Relaxed structures: I-43d Bi4Ge3O12(110) on F-43m AlSb(110)

2 cells of Bi4Ge3O12(110) on 6 of AlSb(110), with [001] along [1-1-1]; the film is strained by +2.0% and +2.0% in the plane and −0.8% along its normal. The learned potential PET-MAD placed the film on the substrate, for up to three pairs of terminations. DFT then relaxed up to 6 Å on each side of the interface, with the rest of the substrate held and the rest of the film rigid, and the same atoms of each slab alone.

The strained slab of I-43d Bi4Ge3O12(110) alone (40 Bi, 30 Ge and 120 O atoms), relaxed in r2SCAN+rVV10:
190
Lattice="8.7189 6.1652 0 -8.7189 12.3304 0 0 0 32" pbc="T T F"
O 6.877 5.892 6.778
O -1.844 8.976 6.779
O 2.083 4.995 7.247
O 2.084 14.245 7.248
Bi 3.402 3.223 7.338
Bi 3.401 12.471 7.336
O -2.288 6.018 7.649
O -2.29 15.266 7.651
Ge 6.33 4.685 7.866
Ge -2.389 7.766 7.866
Bi -0.275 0.845 8.151
Bi -0.277 10.093 8.151
O 4.632 4.659 8.43
O -4.086 7.737 8.432
O 4.018 10.555 8.502
O -4.698 13.636 8.503
O 1.795 2.915 8.778
Ge 1.402 4.675 8.805
O 1.792 12.164 8.775
Ge 1.402 13.924 8.804
O -0.197 5.208 9.218
O 7.452 5.308 9.158
O 3.775 7.795 9.241
O -1.266 8.39 9.158
O -4.944 10.877 9.241
O -0.197 14.459 9.216
Bi -2.269 4.734 9.322
O 1.354 9.194 9.335
O -7.364 12.275 9.335
Bi -2.269 13.982 9.322
Ge 3.141 9.39 9.498
Ge -5.577 12.472 9.498
O -1.033 2.007 9.773
O -1.034 11.255 9.773
O 2.227 5.275 10.242
O 2.227 14.52 10.242
Bi 4.202 6.13 10.454
Bi -4.516 9.211 10.454
Bi 0.078 7.454 10.619
Bi 0.077 16.702 10.619
O -2.007 6.332 10.875
O -2.007 15.58 10.875
O 3.425 9.985 11.144
O -5.294 13.067 11.144
Ge 7.398 7.681 11.448
Ge -1.321 10.764 11.448
Bi 2.183 2.891 11.746
O 5.677 7.875 11.691
O -3.042 10.957 11.691
Bi 2.183 12.14 11.746
O 7.853 6 11.766
O -0.866 9.082 11.766
O 4.148 3.784 11.941
O -4.57 6.867 11.942
O 3.051 6.988 12.131
O -5.668 10.07 12.13
Ge -3.012 6.199 12.352
Ge -3.013 15.447 12.352
O -0.311 2.43 12.564
O -0.311 11.678 12.564
O -2.904 4.493 12.727
O -2.904 13.741 12.727
Bi 4.337 9.061 12.916
Bi -4.382 12.143 12.916
O 0.411 7.056 12.957
O 0.411 16.304 12.957
O 1.519 4.496 13.099
O 1.519 13.744 13.099
Ge 1.925 6.205 13.235
Ge 1.925 15.453 13.235
O 2.694 11.031 13.532
O -6.025 14.114 13.532
O -2.443 7.085 13.76
O -2.443 16.333 13.76
Bi -0.776 3.824 14.166
Bi -0.775 8.447 14.165
Bi -0.776 13.072 14.166
Bi -0.775 17.694 14.165
O 6.277 8.627 14.572
O -2.442 11.71 14.572
O 2.696 6.407 14.797
O -6.022 9.49 14.797
Ge 1.924 1.581 15.094
Ge 1.924 10.829 15.094
O 1.514 9.121 15.232
O -7.205 12.204 15.232
O 0.408 2.429 15.372
Bi 4.337 4.44 15.416
Bi -4.382 7.523 15.416
O 0.408 11.677 15.372
O 5.819 6.034 15.604
O -2.9 9.117 15.604
O -0.311 7.056 15.769
O -0.311 16.304 15.769
Ge 5.751 7.746 16.001
Ge -2.968 10.829 16.001
O 3.067 2.276 16.234
O 3.067 11.524 16.234
O 4.164 8.378 16.408
O -4.555 11.46 16.408
O -1.047 4.483 16.633
Bi 2.16 7.519 16.587
Bi -6.559 10.601 16.587
O -1.047 13.731 16.633
O -3.08 6.382 16.767
O -3.08 15.63 16.767
Ge -1.336 6.196 16.91
Ge -1.336 15.444 16.91
O 3.463 5.321 17.203
O -5.256 8.403 17.203
O 6.744 7.96 17.437
O -1.974 11.043 17.437
Bi -0.128 2.9 17.842
Bi 4.226 10.611 17.831
Bi -0.128 12.148 17.842
Bi -4.493 13.694 17.831
O 2.383 9.499 18.24
O -6.335 12.582 18.24
O -0.898 6.86 18.473
O -0.898 16.107 18.473
Ge 3.023 4.657 18.766
Ge 3.023 13.905 18.766
O 1.28 4.843 18.907
O 1.28 14.091 18.907
O 3.308 2.942 19.043
O 3.308 12.19 19.043
Bi 6.517 5.976 19.086
Bi -2.202 9.058 19.086
O -0.198 0.672 19.267
O -0.198 9.92 19.267
O -1.287 3.812 19.44
O -1.287 13.06 19.44
Ge 1.389 9.287 19.674
Ge -7.329 12.37 19.674
O 4.143 5.453 19.87
O -4.576 8.536 19.87
O 1.485 7.593 20.087
O -7.234 10.675 20.087
O 4.788 10.313 20.233
O -3.931 13.396 20.233
Bi -0.006 6.025 20.261
O 5.838 7.645 20.308
O -2.881 10.728 20.308
Bi -0.006 15.273 20.261
Ge 6.228 9.334 20.551
Ge -2.491 12.417 20.551
O -1.637 7.885 20.863
O -1.637 17.133 20.863
O 1.83 10.188 21.148
O -6.889 13.27 21.148
Bi 3.575 11.764 21.389
Bi -5.144 14.847 21.389
Bi 3.72 6.845 21.555
Bi -4.999 9.928 21.555
O 2.252 5.268 21.77
O 2.252 14.516 21.77
O -1.93 3.282 22.226
O -1.931 12.53 22.226
Ge 6.436 4.753 22.513
Ge -2.283 7.835 22.513
Bi 0.228 1.204 22.715
O -3.074 6.227 22.689
Bi 0.228 10.452 22.715
O -3.074 15.474 22.689
O 1.4 2.997 22.796
O 5.159 5.896 22.762
O -3.56 8.979 22.762
O 1.4 12.245 22.796
O 4.016 10.189 22.862
O -4.703 13.271 22.862
Ge 1.416 4.679 23.201
O -0.113 5.636 23.247
Ge 1.416 13.927 23.201
O -0.113 14.883 23.247
O -0.882 8.29 23.496
O -0.882 17.538 23.496
O 2.478 7.737 23.596
O -6.241 10.82 23.596
Bi -2.771 4.377 23.857
Bi -2.771 13.625 23.857
Ge 3.057 9.332 24.153
Ge -5.662 12.414 24.153
O 1.443 10.004 24.377
O -7.276 13.086 24.377
Bi 0.718 7.042 24.687
Bi 0.718 16.29 24.687
O 1.944 5.219 24.759
O 1.944 14.467 24.759
O 4.379 9.45 25.24
O -4.34 12.533 25.24
